Relaxed point defects in TiN4O12 (P21/c)

Each is one defect in a periodic cell, named by the atoms that it adds and removes. Nearby atoms may have rearranged, and its site needn't be the most stable one. Unless it was free, the lattice is the bulk crystal's, which may come from another functional.

One interstitial H atom (HN32O96Ti8, charge +1), loosely relaxed in r2SCAN+rVV10:
137
Lattice="-5.7392 0 8.2086 -9.4718 0 -8.2871 0 -13.2315 0" pbc="T T T"
O -7.941 -7.651 -6.891
O -9.677 -3.193 -6.939
O -10.225 -11.439 -6.463
O -8.334 -0.416 -6.527
N -11.03 -5.948 -5.999
N -7.554 -0.995 -5.661
O -11.541 -12.657 -5.293
O -6.711 -3.738 -5.214
O -9.433 -9.415 -5.094
O -10.991 -6.706 -5.076
O -8.32 -5.195 -4.785
O -6.559 -9.482 -4.727
N -5.476 -9.991 -4.644
O -11.982 -2.33 -4.57
O -8.097 -1.401 -4.609
Ti -10.779 -10.895 -4.512
N -7.611 -4.304 -4.436
O -9.004 -11.873 -4.036
N -9.43 -8.871 -3.925
Ti -6.238 -2.32 -3.845
O -5.126 -10.831 -3.73
N -11.596 -3.173 -3.672
O -8.724 -7.963 -3.586
O -10.502 -3.66 -3.614
O -7.62 -3.735 -3.273
O -5.732 -0.444 -3.253
O -6.186 -6.473 -3.214
O -10.294 -9.453 -3.132
N -9.509 -12.421 -2.959
O -10.74 -12.101 -2.789
O -4.924 -3.503 -2.845
O -12.556 -3.441 -2.823
O -3.18 -12.183 -2.731
O -13.006 -8.353 -2.317
O -5.469 -8.357 -2.319
N -6.136 -7.248 -2.303
O -8.882 -13.144 -2.231
O -11.001 -6.39 -2.17
O -3.54 -6.357 -2.123
O -6.804 -1.765 -1.953
N -6.235 -0.599 -2.049
N -13.774 -0.711 -1.804
O -9.111 -5.511 -1.453
O -7.359 -10.111 -1.397
N -10.374 -5.748 -1.375
O -1.626 -5.56 -1.379
N -2.896 -5.751 -1.316
O -6.17 -13.024 -1.179
O -14.342 -7.092 -1.221
O -6.741 -7.084 -1.16
O -9.485 -2.85 -1.085
O -1.959 -2.895 -1.054
O -4.687 -10.354 -0.922
O -12.259 -10.348 -0.899
O -13.62 -13.227 -0.826
O -11.128 -1.417 -0.737
O -3.561 -1.411 -0.714
O -9.393 -10.466 -0.609
O -1.8 -10.367 -0.617
N -8.336 -9.902 -0.551
N -0.724 -9.845 -0.528
O -14.853 -4.3 -0.483
Ti -6.05 -8.865 -0.377
Ti -13.647 -8.844 -0.4
O -7.164 -4.203 -0.437
N -10.41 -2.3 -0.35
O -10.902 -5.193 -0.312
O -3.411 -5.18 -0.252
N -2.861 -2.299 -0.315
N -12.367 -10.906 0.25
N -4.738 -10.915 0.236
O -11.87 -7.99 0.218
O -4.272 -7.986 0.217
O -8.007 -9.036 0.346
Ti -9.116 -4.355 0.29
Ti -1.611 -4.373 0.343
O -0.395 -8.985 0.374
N -14.469 -3.472 0.416
N -6.817 -3.354 0.471
O -13.367 -2.984 0.47
O -5.749 -2.812 0.53
O -11.699 -11.833 0.639
O -4.054 -11.838 0.587
H -13.661 -0.363 0.745
O -10.468 -2.842 0.817
O -2.906 -2.814 0.865
O -9.024 -0.069 0.864
O -13.297 -10.349 0.977
O -5.631 -10.345 1.002
O -1.521 -0.083 0.954
O -8.471 -6.138 1.074
O -0.965 -6.147 1.143
N -12.418 -7.412 1.257
N -4.807 -7.439 1.28
O -7.788 -3.14 1.32
O -6.065 -7.69 1.359
N -8.984 -12.547 1.794
O -8.287 -11.459 1.829
N -1.458 -12.525 1.855
O -11.807 -6.747 2.047
O -4.187 -6.789 2.076
O -6.393 -0.236 2.05
N -9.091 -5.97 2.209
O -9.728 -4.84 2.219
O -2.195 -4.818 2.287
O -12.079 -1.142 2.377
O -10.237 -9.751 2.731
O -2.653 -9.696 2.776
O -4.475 -1.047 2.773
O -9.635 -12.72 2.912
N -5.745 -0.843 2.852
O -9.079 -6.75 3.114
O -4.854 -3.716 3.081
O -7.558 -9.462 3.23
O -6.429 -5.218 3.477
N -3.615 -9.929 3.635
O -4.7 -9.426 3.568
O -10.062 -2.401 3.622
Ti -8.909 -10.965 3.759
N -5.736 -4.315 3.845
O -6.249 -1.401 3.928
O -7.121 -11.823 4.366
N -7.633 -8.906 4.391
N -9.681 -3.242 4.529
Ti -4.455 -2.259 4.464
O -3.236 -10.753 4.552
O -8.594 -3.723 4.608
O -6.951 -7.995 4.77
O -4.242 -6.485 5.031
O -5.766 -3.781 5.019
O -8.547 -9.482 5.131
O -3.773 -0.451 5.344
N -7.65 -12.39 5.42
N -4.217 -7.252 5.948
O -7.016 -13.015 6.226
O -4.993 -1.788 6.484
O -5.467 -10.093 6.867

One interstitial H atom (HN32O96Ti8, charge -1), loosely relaxed in r2SCAN+rVV10:
137
Lattice="-5.7392 0 8.2086 -9.4718 0 -8.2871 0 -13.2315 0" pbc="T T T"
O -9.714 -2.981 -6.991
O -7.918 -7.687 -6.899
O -10.135 -11.494 -6.459
O -8.221 -0.507 -6.333
N -10.949 -5.972 -6.018
O -6.297 -1.126 -5.465
N -7.562 -0.962 -5.397
O -11.463 -12.739 -5.334
O -9.41 -9.46 -5.073
O -10.924 -6.747 -5.101
O -6.776 -3.712 -5.142
N -5.48 -9.985 -4.651
O -6.567 -9.478 -4.715
O -8.353 -5.199 -4.695
O -11.952 -2.37 -4.613
Ti -10.749 -10.967 -4.531
N -7.629 -4.305 -4.349
O -8.084 -1.387 -4.305
O -8.957 -11.849 -3.95
N -9.456 -8.907 -3.909
O -5.117 -10.833 -3.749
N -11.579 -3.18 -3.682
Ti -6.254 -2.293 -3.701
O -10.478 -3.65 -3.584
O -8.76 -7.997 -3.547
O -6.114 -6.492 -3.229
O -7.6 -3.792 -3.166
O -10.349 -9.48 -3.149
O -5.597 -0.48 -2.959
N -9.48 -12.382 -2.877
O -12.553 -3.436 -2.85
O -10.742 -12.144 -2.796
O -3.165 -12.139 -2.756
O -4.895 -3.527 -2.738
O -13.042 -8.384 -2.351
O -5.436 -8.384 -2.318
N -6.086 -7.263 -2.314
O -11.062 -6.379 -2.155
O -8.849 -13.009 -2.07
O -3.424 -6.441 -2.12
N -13.864 -0.66 -1.976
O -6.836 -1.766 -1.784
N -6.206 -0.63 -1.821
O -7.386 -10.086 -1.392
N -10.438 -5.741 -1.351
O -9.172 -5.522 -1.41
N -2.815 -5.784 -1.317
O -14.307 -7.084 -1.216
O -6.7 -7.088 -1.179
O -2.002 -2.871 -1.065
O -13.803 -13.154 -1.027
O -9.535 -2.827 -1.047
O -6.2 -13.06 -0.931
O -12.299 -10.388 -0.946
O -4.688 -10.384 -0.926
O -11.142 -1.359 -0.668
O -3.605 -1.403 -0.66
O -1.822 -10.379 -0.575
O -9.435 -10.346 -0.605
N -0.741 -9.858 -0.514
N -8.348 -9.838 -0.545
Ti -13.645 -8.872 -0.416
Ti -6.026 -8.875 -0.379
O -14.751 -4.187 -0.435
O -7.219 -4.232 -0.387
O -10.973 -5.176 -0.3
O -3.357 -5.24 -0.265
N -10.443 -2.269 -0.303
N -2.897 -2.311 -0.305
N -12.364 -10.942 0.215
N -4.73 -10.935 0.239
O -11.856 -8.011 0.19
O -4.229 -8.029 0.218
Ti -1.579 -4.355 0.345
Ti -9.174 -4.348 0.322
O -13.4 -2.584 0.34
O -7.981 -8.993 0.358
O -0.387 -9.004 0.386
N -14.523 -3.276 0.404
N -6.86 -3.388 0.519
O -11.685 -11.866 0.579
O -4.026 -11.838 0.601
O -5.773 -2.882 0.591
H -13.595 -1.677 0.761
O -2.932 -2.861 0.863
O -10.515 -2.83 0.857
O -9.01 -0.105 0.876
O -1.403 -0.13 0.912
O -13.257 -10.364 0.97
O -5.629 -10.37 0.999
O -0.91 -6.164 1.118
O -8.508 -6.133 1.117
N -12.395 -7.448 1.239
O -6.018 -7.689 1.349
N -4.753 -7.464 1.274
O -7.834 -3.139 1.352
N -8.976 -12.565 1.793
N -1.357 -12.588 1.828
O -8.317 -11.45 1.789
O -6.342 -0.199 1.949
O -11.779 -6.793 2.034
O -4.122 -6.822 2.068
N -9.132 -5.965 2.246
O -9.789 -4.847 2.248
O -2.087 -4.823 2.297
O -2.627 -9.762 2.736
O -10.252 -9.734 2.718
O -4.453 -1.091 2.653
N -5.714 -0.853 2.736
O -9.593 -12.738 2.926
O -4.816 -3.792 3.027
O -7.561 -9.451 3.183
O -9.109 -6.741 3.158
O -6.412 -5.268 3.433
O -4.677 -9.486 3.52
N -3.591 -9.997 3.585
Ti -8.905 -10.955 3.727
O -10.067 -2.417 3.724
N -5.714 -4.357 3.789
O -6.24 -1.42 3.79
O -7.115 -11.827 4.311
N -7.594 -8.908 4.352
Ti -4.445 -2.274 4.377
O -3.227 -10.832 4.497
O -8.606 -3.804 4.629
N -9.687 -3.281 4.606
O -6.883 -8.011 4.717
O -5.764 -3.791 4.946
O -4.243 -6.491 5.022
O -8.491 -9.476 5.112
O -3.774 -0.473 5.188
N -7.643 -12.378 5.373
N -4.219 -7.262 5.938
O -7.016 -13.018 6.172
O -5.078 -1.758 6.295
O -7.294 -5.529 6.818
O -5.51 -10.1 6.855

One interstitial H atom (HN32O96Ti8, atomic moments summing to 0.9 μB), loosely relaxed in r2SCAN+rVV10:
137
Lattice="-5.7392 0 8.2086 -9.4718 0 -8.2871 0 -13.2315 0" pbc="T T T"
O -9.721 -2.969 -7
O -7.919 -7.691 -6.895
O -10.132 -11.488 -6.455
O -8.215 -0.517 -6.33
N -10.954 -5.984 -6.007
O -6.289 -1.128 -5.466
N -7.552 -0.963 -5.395
O -11.461 -12.732 -5.326
O -9.407 -9.463 -5.073
O -10.929 -6.756 -5.086
O -6.771 -3.696 -5.141
O -6.561 -9.48 -4.714
O -8.34 -5.195 -4.704
N -5.476 -9.986 -4.647
O -11.956 -2.37 -4.622
Ti -10.749 -10.965 -4.528
N -7.623 -4.3 -4.352
O -8.072 -1.375 -4.297
O -8.966 -11.846 -3.947
N -9.455 -8.907 -3.911
O -5.114 -10.833 -3.745
N -11.584 -3.178 -3.69
Ti -6.24 -2.296 -3.698
O -10.485 -3.648 -3.589
O -8.761 -8 -3.547
O -10.353 -9.481 -3.152
O -6.111 -6.495 -3.225
O -7.597 -3.79 -3.168
O -5.605 -0.479 -2.968
N -9.49 -12.382 -2.872
O -12.56 -3.432 -2.857
O -10.75 -12.139 -2.791
O -3.168 -12.136 -2.752
O -4.897 -3.529 -2.743
O -13.041 -8.385 -2.35
O -5.432 -8.387 -2.316
N -6.08 -7.265 -2.311
O -8.86 -13.011 -2.068
O -3.419 -6.453 -2.125
O -11.057 -6.383 -2.15
N -13.867 -0.664 -1.988
O -6.834 -1.773 -1.785
N -6.211 -0.634 -1.826
O -7.375 -10.081 -1.389
N -10.432 -5.744 -1.35
O -9.167 -5.524 -1.411
N -2.813 -5.794 -1.321
O -14.303 -7.083 -1.209
O -6.694 -7.089 -1.174
O -2.011 -2.86 -1.075
O -13.807 -13.155 -1.044
O -12.297 -10.383 -0.95
O -9.534 -2.836 -1.044
O -6.205 -13.066 -0.937
O -4.685 -10.38 -0.924
O -11.138 -1.365 -0.667
O -3.614 -1.398 -0.665
O -1.817 -10.374 -0.575
O -9.428 -10.342 -0.608
N -0.738 -9.855 -0.51
N -8.343 -9.834 -0.545
Ti -13.644 -8.87 -0.417
Ti -6.022 -8.87 -0.378
O -14.747 -4.189 -0.428
O -7.222 -4.238 -0.392
O -3.364 -5.255 -0.271
O -10.968 -5.176 -0.297
N -10.444 -2.276 -0.298
N -2.906 -2.307 -0.312
N -12.361 -10.939 0.209
N -4.729 -10.932 0.239
O -11.861 -8.015 0.19
O -4.234 -8.033 0.221
Ti -9.176 -4.351 0.325
Ti -1.582 -4.353 0.339
O -13.41 -2.567 0.329
O -7.977 -8.99 0.358
O -0.384 -9.002 0.389
N -14.532 -3.26 0.392
N -6.868 -3.394 0.516
O -11.684 -11.862 0.573
O -4.027 -11.834 0.604
O -5.786 -2.887 0.592
H -13.603 -1.666 0.77
O -2.949 -2.859 0.855
O -10.519 -2.836 0.86
O -9.006 -0.102 0.883
O -1.408 -0.121 0.917
O -13.255 -10.36 0.965
O -5.632 -10.364 0.996
O -0.918 -6.177 1.131
O -8.511 -6.134 1.114
N -12.398 -7.449 1.242
O -6.024 -7.689 1.349
N -4.759 -7.463 1.276
O -7.846 -3.145 1.35
N -8.971 -12.562 1.797
N -1.356 -12.582 1.831
O -8.312 -11.448 1.793
O -11.781 -6.793 2.034
O -6.333 -0.199 1.954
O -4.13 -6.821 2.069
N -9.136 -5.967 2.246
O -9.793 -4.849 2.249
O -2.089 -4.834 2.306
O -4.445 -1.097 2.649
O -2.62 -9.767 2.736
O -10.244 -9.736 2.722
N -5.705 -0.855 2.736
O -9.589 -12.734 2.932
O -4.817 -3.787 3.026
O -7.558 -9.453 3.184
O -9.11 -6.742 3.155
O -6.405 -5.268 3.436
O -4.671 -9.485 3.515
N -3.589 -9.998 3.584
Ti -8.902 -10.954 3.73
O -10.061 -2.409 3.726
N -5.714 -4.356 3.792
O -6.232 -1.422 3.793
O -7.121 -11.827 4.311
N -7.591 -8.91 4.352
Ti -4.448 -2.278 4.372
O -3.226 -10.831 4.499
O -8.608 -3.804 4.628
N -9.684 -3.279 4.604
O -6.883 -8.014 4.719
O -5.764 -3.79 4.949
O -4.244 -6.492 5.027
O -8.49 -9.482 5.112
O -3.775 -0.478 5.175
N -7.648 -12.378 5.377
N -4.217 -7.262 5.941
O -7.02 -13.018 6.172
O -5.082 -1.76 6.284
O -7.294 -5.535 6.815
O -5.503 -10.097 6.859

One Ti vacancy (N32O96Ti7), relaxed in r2SCAN+rVV10:
135
Lattice="-5.7392 0 8.2086 -20.9502 0 8.1301 -11.4785 -13.2315 16.4172" pbc="T T T"
O -6.25 -1.397 3.815
Ti -4.502 -2.292 4.446
O -11.315 -0.506 5.133
O -3.826 -0.512 5.224
N -12.043 -0.594 6.2
O -5.08 -1.782 6.382
O -7.701 -2.825 7.123
O -9.259 -1.337 7.534
N -8.576 -2.242 7.887
Ti -7.309 -4.313 8.496
N -12.607 -3.35 8.6
O -11.543 -2.825 8.639
O -8.617 -2.786 9.047
O -16.231 -2.872 9.077
O -14.736 -0.067 9.054
O -6.62 -6.07 9.317
O -13.541 -3.15 9.481
O -19.4 -0.316 9.922
O -9.873 -6.715 10.236
O -12.033 -0.219 10.174
O -15.446 -4.879 10.423
O -7.895 -4.778 10.427
O -17.594 -1.161 10.806
N -18.851 -0.935 10.767
O -10.183 -1.11 10.925
N -11.434 -0.856 10.977
O -21.947 -0.415 11.082
O -18.065 -3.838 11.234
O -10.659 -3.766 11.268
O -12.226 -5.242 11.684
O -23.538 -2.499 11.845
O -19.455 -1.486 11.785
N -19.035 -4.335 11.942
O -15.768 -2.467 11.923
N -11.546 -4.333 12.029
Ti -17.738 -2.289 12.551
N -23.171 -3.296 12.779
N -15.477 -3.303 12.849
O -12.538 -8.069 12.923
O -14.434 -3.86 12.946
O -22.097 -3.794 12.855
O -19.139 -3.742 13.072
O -17.601 -6.503 13.245
O -11.596 -3.773 13.181
O -10.119 -6.512 13.39
O -24.128 -3.497 13.632
O -16.471 -3.483 13.666
O -16.926 -8.375 14.152
N -17.563 -7.258 14.156
N -10.098 -7.297 14.274
O -14.91 -6.429 14.318
O -18.494 -1.67 14.396
N -25.373 -0.675 14.49
O -20.692 -5.507 14.952
O -13.049 -5.52 15.005
N -21.94 -5.76 15.075
N -14.301 -5.759 15.084
O -11.39 -10.111 15.172
O -18.157 -7.066 15.292
O -21.089 -2.844 15.347
O -22.674 -1.404 15.821
O -13.431 -10.315 15.944
O -26.316 -4.223 15.887
O -18.723 -4.17 15.899
N -12.34 -9.859 16.024
Ti -17.509 -8.852 16.098
O -14.836 -5.169 16.113
N -21.964 -2.3 16.139
O -22.43 -5.224 16.156
O -23.432 -8.063 16.626
O -15.716 -7.967 16.644
N -16.259 -10.935 16.687
Ti -20.643 -4.349 16.69
N -25.927 -3.425 16.809
O -11.941 -9.063 16.95
O -19.439 -8.924 16.858
O -24.827 -2.986 16.901
O -15.611 -11.875 17
O -12.637 -13.128 17.162
O -19.927 -6.118 17.446
O -17.076 -10.313 17.486
O -26.885 -3.146 17.639
N -23.919 -7.507 17.698
N -16.228 -7.399 17.696
O -25.166 -7.763 17.831
O -17.472 -7.671 17.818
N -12.758 -12.602 18.216
O -19.771 -11.432 18.162
O -23.275 -6.854 18.449
O -13.019 -11.506 18.576
N -20.527 -5.982 18.589
N -28.162 -5.868 18.583
O -21.653 -9.714 19.12
O -20.477 -6.771 19.47
O -28.081 -6.587 19.519
O -26.543 -9.537 19.648
O -18.944 -9.485 19.603
O -14.403 -8.956 19.617
O -25.483 -5.21 19.772
O -23.692 -9.456 19.883
N -22.621 -9.961 19.951
Ti -20.33 -10.953 20.113
N -14.478 -9.959 20.233
O -15.229 -10.869 20.284
N -26.6 -8.819 20.578
O -18.568 -11.835 20.714
O -22.271 -10.811 20.844
N -18.997 -8.938 20.76
O -25.934 -7.952 21.032
O -28.476 -10.197 21.205
O -19.921 -9.473 21.497
O -27.9 -9.043 21.51
N -19.109 -12.38 21.765
O -20.358 -12.123 21.839
O -26.993 -12.45 22.383
O -30.465 -8.444 22.351
O -28.323 -6.396 22.518
O -18.503 -13.028 22.553
O -24.66 -9.967 23.28
O -23.539 -13.022 23.487
O -31.606 -7.12 23.56
O -29.631 -10.423 23.722
O -21.981 -10.384 23.734
O -26.726 -10.057 24.019
N -25.609 -9.676 24.12
Ti -30.966 -8.931 24.305
N -29.621 -10.955 24.885
O -28.86 -11.792 25.244
O -30.536 -10.435 25.652
N -26.155 -12.546 26.383
O -26.73 -12.735 27.53
O -33.79 -13.163 28.681
O -31.644 -12.142 28.72
N -32.525 -12.483 29.432
O -36.802 -13.136 31.804

S in place of one N atom (N31O96STi8, charge +1), loosely relaxed in r2SCAN+rVV10:
136
Lattice="-5.7392 0 8.2086 -9.4718 0 -8.2871 0 -13.2315 0" pbc="T T T"
O -7.943 -7.667 -6.9
O -9.726 -3.111 -6.923
O -10.178 -11.398 -6.371
N -10.758 -12.561 -6.307
O -8.128 -0.042 -6.098
N -11.049 -5.963 -6.027
N -7.504 -0.764 -5.366
O -6.737 -3.726 -5.207
O -11.307 -12.718 -5.126
O -9.517 -9.355 -5.099
O -11.061 -6.753 -5.126
O -8.334 -5.198 -4.794
N -5.493 -10.002 -4.651
O -6.577 -9.483 -4.697
O -11.959 -2.375 -4.562
Ti -10.809 -10.846 -4.493
N -7.619 -4.305 -4.433
O -8.018 -1.317 -4.295
N -9.543 -8.772 -3.949
Ti -6.255 -2.299 -3.807
O -8.838 -11.508 -3.667
O -5.121 -10.838 -3.74
N -11.605 -3.228 -3.662
O -8.822 -7.885 -3.602
O -10.523 -3.741 -3.593
O -7.621 -3.777 -3.256
O -10.454 -9.321 -3.175
O -6.142 -6.542 -3.241
O -5.547 -0.521 -3.012
O -12.581 -3.476 -2.828
O -4.922 -3.529 -2.823
O -3.154 -12.105 -2.728
O -10.865 -12.045 -2.586
S -9.429 -12.115 -2.479
O -13.094 -8.353 -2.378
N -6.106 -7.342 -2.362
O -5.339 -8.395 -2.34
O -11.072 -6.411 -2.169
O -3.453 -6.409 -2.097
N -6.128 -0.705 -1.861
N -13.845 -0.649 -1.891
O -8.77 -13.148 -1.809
O -6.78 -1.82 -1.841
O -7.192 -10.347 -1.611
N -10.445 -5.771 -1.37
O -9.181 -5.543 -1.441
O -6.828 -7.29 -1.269
N -2.828 -5.758 -1.305
O -14.328 -7.052 -1.212
O -9.321 -10.724 -1.102
O -9.559 -2.876 -1.062
O -13.805 -13.117 -0.97
O -12.28 -10.308 -0.954
O -1.989 -2.862 -1.045
O -6.078 -13.162 -0.947
O -4.542 -10.365 -0.936
N -8.202 -10.13 -0.892
O -11.146 -1.39 -0.666
O -1.804 -10.386 -0.589
O -3.537 -1.34 -0.626
N -0.732 -9.851 -0.527
Ti -5.95 -8.941 -0.458
Ti -13.657 -8.832 -0.428
O -7.218 -4.282 -0.402
O -14.833 -4.208 -0.447
O -10.975 -5.213 -0.313
N -10.464 -2.312 -0.306
N -2.862 -2.269 -0.274
O -3.36 -5.21 -0.241
O -8.109 -9.304 0.037
N -4.687 -10.971 0.196
N -12.336 -10.875 0.204
O -11.878 -7.987 0.193
O -4.298 -8.027 0.245
Ti -9.183 -4.379 0.3
Ti -1.577 -4.331 0.345
O -0.393 -8.993 0.375
N -14.487 -3.347 0.449
N -6.87 -3.42 0.496
O -13.416 -2.813 0.512
O -11.61 -11.762 0.567
O -3.985 -11.841 0.615
O -5.789 -2.908 0.572
O -10.536 -2.88 0.846
O -5.707 -10.47 0.862
O -13.261 -10.342 0.948
O -2.911 -2.82 0.889
O -9.025 -0.239 0.975
O -8.561 -6.201 1.069
O -0.933 -6.13 1.141
O -1.317 -0.127 1.099
O -6.168 -7.8 1.269
N -4.919 -7.489 1.281
N -12.419 -7.435 1.252
O -7.854 -3.163 1.317
O -8.396 -11.51 1.764
N -8.997 -12.656 1.85
O -6.292 -0.155 2
O -11.8 -6.804 2.061
O -4.369 -6.822 2.103
N -9.155 -6.014 2.215
O -9.782 -4.882 2.233
O -2.211 -4.836 2.27
O -10.284 -9.777 2.696
O -2.691 -9.753 2.735
O -12.012 -1.084 2.684
O -4.412 -1.043 2.733
N -5.676 -0.809 2.796
O -9.557 -12.802 3.015
O -7.599 -9.489 3.098
O -9.13 -6.789 3.126
O -4.836 -3.725 3.069
O -6.45 -5.189 3.443
O -4.774 -9.546 3.456
N -3.675 -10.001 3.571
O -10.068 -2.434 3.638
Ti -8.915 -10.979 3.717
N -5.747 -4.291 3.818
O -6.218 -1.377 3.842
O -7.123 -11.812 4.309
N -7.607 -8.909 4.253
O -3.283 -10.79 4.511
N -9.693 -3.278 4.538
Ti -4.439 -2.248 4.452
O -6.892 -8.002 4.575
O -8.608 -3.779 4.601
O -8.485 -9.46 5.048
O -4.305 -6.455 5.015
O -5.796 -3.744 4.983
O -3.748 -0.474 5.265
N -7.634 -12.347 5.392
N -4.264 -7.226 5.927
O -6.995 -12.97 6.192
O -5.046 -1.754 6.386
O -5.498 -10.076 6.842
O -7.31 -5.509 6.819

S in place of one N atom (N31O96STi8, charge -1), loosely relaxed in r2SCAN+rVV10:
136
Lattice="-5.7392 0 8.2086 -9.4718 0 -8.2871 0 -13.2315 0" pbc="T T T"
O -7.911 -7.716 -6.896
O -9.6 -3.454 -6.761
O -10.173 -11.456 -6.455
O -8.153 -0.159 -6.234
N -11.018 -6.028 -6.04
N -7.544 -0.828 -5.451
O -11.42 -12.762 -5.306
O -9.437 -9.463 -5.071
O -10.987 -6.836 -5.14
O -6.684 -3.782 -5.095
N -5.499 -9.988 -4.658
O -6.585 -9.481 -4.722
O -8.237 -5.295 -4.636
O -11.966 -2.424 -4.558
Ti -10.768 -10.974 -4.527
O -8.088 -1.392 -4.399
N -7.586 -4.341 -4.324
O -8.968 -11.803 -3.926
N -9.49 -8.909 -3.909
O -5.137 -10.835 -3.757
Ti -6.311 -2.247 -3.778
N -11.64 -3.285 -3.659
O -8.786 -8.012 -3.537
O -10.559 -3.791 -3.547
O -10.397 -9.476 -3.156
O -6.104 -6.503 -3.227
O -7.674 -3.715 -3.199
O -13.16 -0.589 -3.009
O -5.634 -0.445 -3.008
N -9.488 -12.363 -2.863
O -12.649 -3.546 -2.862
O -10.752 -12.147 -2.79
O -3.195 -12.116 -2.752
O -4.99 -3.491 -2.773
O -13.05 -8.392 -2.354
O -5.44 -8.398 -2.314
N -6.081 -7.272 -2.313
O -8.85 -12.989 -2.063
O -11.071 -6.406 -2.13
O -3.57 -6.385 -1.988
N -13.9 -0.7 -1.929
N -6.227 -0.617 -1.863
O -6.877 -1.736 -1.836
O -7.371 -10.099 -1.401
O -9.178 -5.52 -1.431
N -10.44 -5.755 -1.346
O -14.354 -7.137 -1.211
O -6.699 -7.095 -1.179
N -2.863 -5.749 -1.235
O -9.56 -2.861 -1.078
O -2.027 -2.91 -1.112
O -13.879 -13.151 -1.023
O -6.187 -13.07 -0.955
O -12.302 -10.398 -0.972
O -4.686 -10.376 -0.918
O -3.583 -1.417 -0.651
O -9.431 -10.354 -0.644
O -1.829 -10.368 -0.592
N -8.345 -9.847 -0.57
O -11.039 -1.279 -0.631
N -0.744 -9.861 -0.517
Ti -13.645 -8.891 -0.424
Ti -6.033 -8.875 -0.38
O -7.211 -4.244 -0.432
O -10.961 -5.188 -0.287
N -2.836 -2.306 -0.301
N -10.409 -2.236 -0.292
O -3.313 -5.179 -0.16
N -12.336 -10.943 0.195
N -4.737 -10.931 0.245
O -11.864 -8.025 0.167
O -7.994 -8.997 0.334
O -4.256 -8.054 0.261
Ti -9.165 -4.332 0.298
Ti -1.397 -4.315 0.336
O -13.322 -2.574 0.313
O -0.379 -9.039 0.403
N -6.838 -3.394 0.464
O -5.751 -2.893 0.524
O -11.621 -11.834 0.561
O -4.023 -11.82 0.617
S -14.003 -3.818 0.614
O -10.458 -2.802 0.865
O -2.756 -2.758 0.896
O -8.95 -0.11 0.898
O -1.376 -0.118 0.923
O -13.238 -10.38 0.956
O -5.659 -10.379 0.99
O -0.941 -6.209 1.11
O -8.516 -6.134 1.085
N -12.392 -7.473 1.233
O -6.071 -7.703 1.343
N -4.8 -7.486 1.309
O -7.808 -3.129 1.303
N -8.945 -12.563 1.805
N -1.344 -12.585 1.836
O -8.316 -11.43 1.795
O -11.762 -6.833 2.028
O -6.273 -0.151 1.965
O -4.19 -6.862 2.126
N -9.128 -5.954 2.22
O -9.77 -4.83 2.23
O -2.167 -4.913 2.301
O -2.663 -9.788 2.748
O -10.27 -9.735 2.71
O -12.025 -1.083 2.691
O -4.411 -1.065 2.707
N -5.67 -0.819 2.761
O -9.565 -12.74 2.937
O -4.841 -3.743 3.006
O -9.106 -6.728 3.132
O -7.588 -9.433 3.187
O -6.464 -5.208 3.328
O -4.712 -9.535 3.537
N -3.622 -10.036 3.598
Ti -8.921 -10.944 3.728
N -5.77 -4.312 3.73
O -10.102 -2.384 3.707
O -6.23 -1.385 3.796
O -7.141 -11.801 4.326
N -7.634 -8.884 4.354
Ti -4.464 -2.287 4.419
O -3.248 -10.872 4.506
O -8.695 -3.812 4.628
N -9.758 -3.263 4.592
O -6.935 -7.982 4.722
O -5.851 -3.779 4.897
O -4.311 -6.517 5.029
O -8.534 -9.46 5.108
N -7.673 -12.356 5.391
N -4.261 -7.287 5.939
O -7.049 -12.988 6.193
O -5.174 -1.747 6.291
O -5.518 -10.092 6.839
O -7.352 -5.57 6.791
O -5.399 -4.268 7.654
